Relaxed crystal structures

SrTiO (P4/nmm), relaxed in r2SCAN:
{"group": "P4/nmm", "origin": 2, "cell": {"a": 3.669, "c": 8.106}, "sites": [["Sr", "2c", 0.25, 0.25, 0.1582], ["Ti", "2c", 0.25, 0.25, 0.5831], ["O", "2c", 0.25, 0.25, 0.8317]]}

SrTiO (P4/nmm), relaxed in r2SCAN:
{"group": "P4/nmm", "origin": 2, "cell": {"a": 3.581, "c": 57.283}, "sites": [["Sr", "2c", 0.25, 0.25, 0.0227], ["Sr", "2c", 0.25, 0.25, 0.9318], ["Sr", "2c", 0.25, 0.25, 0.1137], ["Sr", "2c", 0.25, 0.25, 0.8408], ["Sr", "2c", 0.25, 0.25, 0.2046], ["Sr", "2c", 0.25, 0.25, 0.7501], ["Sr", "2c", 0.25, 0.25, 0.2956], ["O", "2c", 0.25, 0.25, 0.9772], ["O", "2c", 0.25, 0.25, 0.0683], ["O", "2c", 0.25, 0.25, 0.8862], ["O", "2c", 0.25, 0.25, 0.1593], ["O", "2c", 0.25, 0.25, 0.795], ["O", "2c", 0.25, 0.25, 0.2502], ["O", "2c", 0.25, 0.25, 0.7026], ["Ti", "2c", 0.25, 0.25, 0.6671], ["Ti", "2c", 0.25, 0.25, 0.3574], ["Ti", "2c", 0.25, 0.25, 0.6156], ["Ti", "2c", 0.25, 0.25, 0.4098], ["Ti", "2c", 0.25, 0.25, 0.5643], ["Ti", "2c", 0.25, 0.25, 0.4614], ["Ti", "2c", 0.25, 0.25, 0.513]]}

SrTiO (Pmma), relaxed in r2SCAN:
{"group": "Pmma", "cell": {"a": 5.015, "b": 52.526, "c": 5.137}, "sites": [["Ti", "2e", 0.25, 0, 0.3428], ["Ti", "4k", 0.25, 0.0268, 0.8415], ["Ti", "4k", 0.25, 0.054, 0.3382], ["Ti", "4k", 0.25, 0.0814, 0.8371], ["Ti", "4k", 0.25, 0.1084, 0.3363], ["Ti", "4k", 0.25, 0.1354, 0.8363], ["Ti", "4k", 0.25, 0.1621, 0.3109], ["O", "4k", 0.25, 0.2012, 0.2638], ["O", "4k", 0.25, 0.2525, 0.7537], ["O", "4k", 0.25, 0.3016, 0.2512], ["O", "4k", 0.25, 0.3513, 0.7504], ["O", "4k", 0.25, 0.4009, 0.2501], ["O", "4k", 0.25, 0.4504, 0.75], ["O", "2f", 0.25, 0.5, 0.25], ["Sr", "4k", 0.25, 0.2028, 0.7662], ["Sr", "4k", 0.25, 0.2523, 0.2535], ["Sr", "4k", 0.25, 0.3018, 0.7509], ["Sr", "4k", 0.25, 0.3513, 0.2503], ["Sr", "4k", 0.25, 0.4009, 0.7501], ["Sr", "4k", 0.25, 0.4504, 0.25], ["Sr", "2f", 0.25, 0.5, 0.75]]}

SrTiO (P2/c), relaxed in r2SCAN:
{"group": "P2/c", "cell": {"a": 50.168, "b": 5.184, "c": 5.223, "beta": 93.15}, "sites": [["Ti", "2e", 0, 0.0889, 0.25], ["Ti", "4g", 0.0251, 0.5903, 0.405], ["Ti", "4g", 0.0498, 0.0889, 0.557], ["Ti", "4g", 0.0752, 0.5901, 0.7184], ["Ti", "4g", 0.0992, 0.1074, 0.8715], ["Ti", "4g", 0.1246, 0.6358, 1.0175], ["Ti", "4g", 0.1509, 0.1911, 0.0661], ["O", "4g", 0.1913, 0.231, 0.086], ["O", "4g", 0.2438, 0.7455, 0.1146], ["O", "4g", 0.2948, 0.2486, 0.1415], ["O", "4g", 0.3462, 0.7496, 0.1687], ["O", "4g", 0.3974, 0.2499, 0.1958], ["O", "4g", 0.4487, 0.75, 0.2229], ["O", "2f", 0.5, 0.25, 0.25], ["Sr", "4g", 0.1926, 0.731, 0.0882], ["Sr", "4g", 0.2438, 0.2455, 0.1146], ["Sr", "4g", 0.295, 0.7489, 0.1416], ["Sr", "4g", 0.3462, 0.2497, 0.1687], ["Sr", "4g", 0.3975, 0.7499, 0.1958], ["Sr", "4g", 0.4487, 0.25, 0.2229], ["Sr", "2f", 0.5, 0.75, 0.25]]}

SrTiO (C2/m), relaxed in r2SCAN:
{"group": "C2/m", "cell": {"a": 7.3, "b": 7.507, "c": 49.376, "beta": 90.8}, "sites": [["Ti", "4g", 0, 0.1649, 0], ["Ti", "4i", 0.1514, 0.5, 0.0183], ["Ti", "8j", 0.3032, 0.1648, 0.0363], ["Ti", "4i", 0.4535, 0.5, 0.0553], ["Ti", "8j", 0.6061, 0.1666, 0.073], ["Ti", "4i", 0.7558, 0.5, 0.0923], ["Ti", "8j", 0.9119, 0.1662, 0.1106], ["Ti", "4i", 0.0508, 0.5, 0.1245], ["Ti", "8j", 0.2217, 0.1846, 0.1479], ["O", "8j", 0.2249, 0.2384, 0.1882], ["Sr", "4i", 0.9561, 0, 0.1874], ["Sr", "4i", 0.4887, 0, 0.1905], ["Sr", "8j", 0.2259, 0.2465, 0.2409], ["O", "4i", 0.9719, 0, 0.2405], ["O", "4i", 0.477, 0, 0.2414], ["O", "8j", 0.2304, 0.249, 0.2925], ["Sr", "4i", 0.9796, 0, 0.2925], ["Sr", "4i", 0.4812, 0, 0.2928], ["Sr", "8j", 0.2353, 0.2498, 0.3445], ["O", "4i", 0.985, 0, 0.3444], ["O", "4i", 0.4855, 0, 0.3446], ["O", "8j", 0.2402, 0.2499, 0.3963], ["Sr", "4i", 0.9901, 0, 0.3963], ["Sr", "4i", 0.4902, 0, 0.3963], ["Sr", "8j", 0.2451, 0.25, 0.4482], ["O", "4i", 0.9951, 0, 0.4481], ["O", "4i", 0.4951, 0, 0.4482], ["O", "4f", 0.25, 0.25, 0.5], ["Sr", "2c", 0, 0, 0.5], ["Sr", "2d", 0, 0.5, 0.5]]}

SrTiO (P-3m1), relaxed in r2SCAN:
{"group": "P-3m1", "cell": {"a": 3.245, "c": 11.547}, "sites": [["Ti", "2d", "1/3", "2/3", 0.0967], ["O", "2c", 0, 0, 0.196], ["Sr", "2d", "1/3", "2/3", 0.663]]}

CaTiO (P-3m1), relaxed in r2SCAN:
{"group": "P-3m1", "cell": {"a": 3.159, "c": 10.858}, "sites": [["Ti", "2d", "1/3", "2/3", 0.1016], ["O", "2c", 0, 0, 0.2159], ["Ca", "2d", "1/3", "2/3", 0.6534]]}

SrTiO (Amm2), relaxed in r2SCAN:
{"group": "Amm2", "cell": {"a": 21.729, "b": 15.191, "c": 5.037}, "sites": [["Ti", "2a", 0, 0, 0.333], ["Ti", "4d", 0, 0.1903, 0.4157], ["Ti", "4d", 0, 0.4147, 0.3498], ["Ti", "4c", 0.1397, 0, 0.0151], ["Ti", "8f", 0.0893, 0.1952, 0.0195], ["Ti", "8f", 0.1054, 0.4025, 0.0143], ["O", "4c", 0.2261, 0, 0.0155], ["O", "8f", 0.2677, 0.3365, 0.0151], ["Sr", "4c", 0.2564, 0, 0.5153], ["Sr", "8f", 0.2521, 0.3257, 0.5149], ["Sr", "4c", 0.3837, 0, 0.0151], ["Sr", "8f", 0.3788, 0.3324, 0.015], ["O", "4c", 0.3779, 0, 0.5152], ["O", "8f", 0.3791, 0.3369, 0.515], ["O", "2b", 0.5, 0, 0.0151], ["O", "4e", 0.5, 0.3339, 0.015], ["Sr", "2b", 0.5, 0, 0.5151], ["Sr", "4e", 0.5, 0.3315, 0.515]]}

SrTiO (P-1), no spin, relaxed in r2SCAN:
{"group": "P-1", "cell": {"a": 49.983, "b": 5.214, "c": 5.192, "alpha": 90.11, "beta": 92.26, "gamma": 89.11}, "sites": [["Ti", "2i", 0.0065, 0.1338, 0.2217], ["Ti", "2i", 0.0191, 0.633, 0.3699], ["Ti", "2i", 0.0306, 0.486, 0.8744], ["Ti", "2i", 0.0445, 0.0545, 0.6031], ["Ti", "2i", 0.0563, 0.9083, 0.105], ["Ti", "2i", 0.0805, 0.6723, 0.6975], ["Ti", "2i", 0.0697, 0.4085, 0.2519], ["Ti", "2i", 0.0962, 0.1765, 0.8404], ["Ti", "2i", 0.1051, 1.0114, 0.3465], ["Ti", "2i", 0.1203, 0.6281, 0.0645], ["Ti", "2i", 0.1288, 0.4198, 0.5698], ["Ti", "2i", 0.1513, 0.2337, 0.0723], ["Ti", "2i", 0.1493, 0.8832, 0.6563], ["O", "2i", 0.1909, 0.2805, 0.1224], ["O", "2i", 0.1897, 0.8223, 0.6383], ["O", "2i", 0.2427, 0.7821, 0.1538], ["O", "2i", 0.2435, 0.2912, 0.6517], ["O", "2i", 0.2942, 0.2789, 0.1714], ["O", "2i", 0.294, 0.7821, 0.6723], ["O", "2i", 0.3456, 0.7724, 0.1915], ["O", "2i", 0.3458, 0.2732, 0.6914], ["O", "2i", 0.3971, 0.2651, 0.2109], ["O", "2i", 0.3971, 0.7654, 0.711], ["O", "2i", 0.4485, 0.7576, 0.2305], ["O", "2i", 0.4486, 0.2576, 0.7305], ["O", "2i", 0.5, 0.25, 0.25], ["Sr", "2i", 0.1903, 0.7761, 0.1438], ["Sr", "2i", 0.1927, 0.3199, 0.6216], ["Sr", "2i", 0.2431, 0.2836, 0.1501], ["Sr", "2i", 0.2428, 0.7936, 0.6547], ["Sr", "2i", 0.2942, 0.7793, 0.1724], ["Sr", "2i", 0.2944, 0.2818, 0.6715], ["Sr", "2i", 0.3457, 0.2725, 0.1913], ["Sr", "2i", 0.3457, 0.7732, 0.6916], ["Sr", "2i", 0.3971, 0.7651, 0.211], ["Sr", "2i", 0.3971, 0.2653, 0.7109], ["Sr", "2i", 0.4486, 0.2576, 0.2305], ["Sr", "2i", 0.4486, 0.7576, 0.7305], ["Sr", "2i", 0.5, 0.75, 0.25]]}

SrTiO (P-1), relaxed in r2SCAN:
{"group": "P-1", "cell": {"a": 49.963, "b": 5.216, "c": 5.199, "alpha": 90.07, "beta": 92.09, "gamma": 89.07}, "sites": [["Ti", "2i", 0.0064, 0.1337, 0.221], ["Ti", "2i", 0.019, 0.6327, 0.3689], ["Ti", "2i", 0.0307, 0.4861, 0.8728], ["Ti", "2i", 0.0445, 0.0531, 0.6012], ["Ti", "2i", 0.0563, 0.9065, 0.1027], ["Ti", "2i", 0.081, 0.6699, 0.6954], ["Ti", "2i", 0.0695, 0.4073, 0.2507], ["Ti", "2i", 0.096, 0.171, 0.8382], ["Ti", "2i", 0.1051, 0.0135, 0.3455], ["Ti", "2i", 0.1204, 0.6233, 0.0707], ["Ti", "2i", 0.1291, 0.4186, 0.572], ["Ti", "2i", 0.1516, 0.2363, 0.0869], ["Ti", "2i", 0.149, 0.8864, 0.6638], ["O", "2i", 0.1912, 0.2832, 0.1326], ["O", "2i", 0.1896, 0.8245, 0.6464], ["O", "2i", 0.2427, 0.7837, 0.1612], ["O", "2i", 0.2435, 0.2929, 0.6594], ["O", "2i", 0.2943, 0.2803, 0.1776], ["O", "2i", 0.294, 0.7835, 0.6783], ["O", "2i", 0.3457, 0.7734, 0.1961], ["O", "2i", 0.3458, 0.2743, 0.6959], ["O", "2i", 0.3971, 0.2658, 0.214], ["O", "2i", 0.3971, 0.7661, 0.714], ["O", "2i", 0.4486, 0.7579, 0.232], ["O", "2i", 0.4486, 0.258, 0.732], ["O", "2i", 0.5, 0.25, 0.25], ["Sr", "2i", 0.1902, 0.7785, 0.1517], ["Sr", "2i", 0.1928, 0.3214, 0.6321], ["Sr", "2i", 0.2432, 0.2854, 0.158], ["Sr", "2i", 0.2428, 0.7954, 0.6621], ["Sr", "2i", 0.2942, 0.7807, 0.1785], ["Sr", "2i", 0.2944, 0.2832, 0.6776], ["Sr", "2i", 0.3457, 0.2735, 0.1959], ["Sr", "2i", 0.3457, 0.7742, 0.6961], ["Sr", "2i", 0.3971, 0.7658, 0.214], ["Sr", "2i", 0.3972, 0.266, 0.714], ["Sr", "2i", 0.4486, 0.2579, 0.232], ["Sr", "2i", 0.4486, 0.758, 0.732], ["Sr", "2i", 0.5, 0.75, 0.25]]}
